Relaxed point defects in Fe3Ga (Pm-3m)

Each is one defect in a periodic cell, named by the atoms that it adds and removes. Nearby atoms may have rearranged, and its site needn't be the most stable one. Unless it was free, the lattice is the bulk crystal's, which may come from another functional.

One Ga vacancy (Fe48Ga15, net moment 118.6 μB), relaxed in r2SCAN:
63
Lattice="-7.283 -7.283 0 0 7.283 7.283 -7.283 0 -7.283" pbc="T T T"
Fe -7.283 -1.796 -5.487
Fe -5.487 0 -5.487
Ga -7.283 0 -3.654
Ga -10.925 -3.642 -3.642
Ga -7.283 -3.642 -3.642
Fe -9.099 -1.816 -3.645
Fe -5.467 -1.816 -3.645
Ga -3.642 0 -3.642
Fe -9.099 1.816 -3.645
Fe -5.467 1.816 -3.645
Fe -7.283 -5.487 -1.796
Fe -9.099 -3.645 -1.816
Fe -5.467 -3.645 -1.816
Fe -10.928 -1.816 -1.816
Fe -7.283 -1.821 -1.821
Fe -3.638 -1.816 -1.816
Fe -9.104 0 -1.821
Fe -5.462 0 -1.821
Fe -1.796 0 -1.796
Fe -10.928 1.816 -1.816
Fe -7.283 1.821 -1.821
Fe -3.638 1.816 -1.816
Fe -9.099 3.645 -1.816
Fe -5.467 3.645 -1.816
Fe -5.487 -5.487 0
Ga -7.283 -3.654 0
Ga -3.642 -3.642 0
Fe -9.104 -1.821 0
Fe -5.462 -1.821 0
Fe -1.796 -1.796 0
Ga -10.937 0 0
Ga -7.283 0 0
Ga -3.629 0 0
Fe -9.104 1.821 0
Fe -5.462 1.821 0
Fe -1.796 1.796 0
Ga -3.642 3.642 0
Ga -7.283 3.654 0
Fe -5.487 5.487 0
Fe -9.099 -3.645 1.816
Fe -5.467 -3.645 1.816
Fe -10.928 -1.816 1.816
Fe -7.283 -1.821 1.821
Fe -3.638 -1.816 1.816
Fe -9.104 0 1.821
Fe -5.462 0 1.821
Fe -1.796 0 1.796
Fe -10.928 1.816 1.816
Fe -7.283 1.821 1.821
Fe -3.638 1.816 1.816
Fe 0 1.796 1.796
Fe -9.099 3.645 1.816
Fe -5.467 3.645 1.816
Fe -9.099 -1.816 3.645
Fe -5.467 -1.816 3.645
Ga -3.642 0 3.642
Fe -9.099 1.816 3.645
Fe -5.467 1.816 3.645
Ga -3.642 3.642 3.642
Ga 0 3.642 3.642
Ga -7.283 0 3.654
Fe -5.487 0 5.487
Fe 0 5.487 5.487
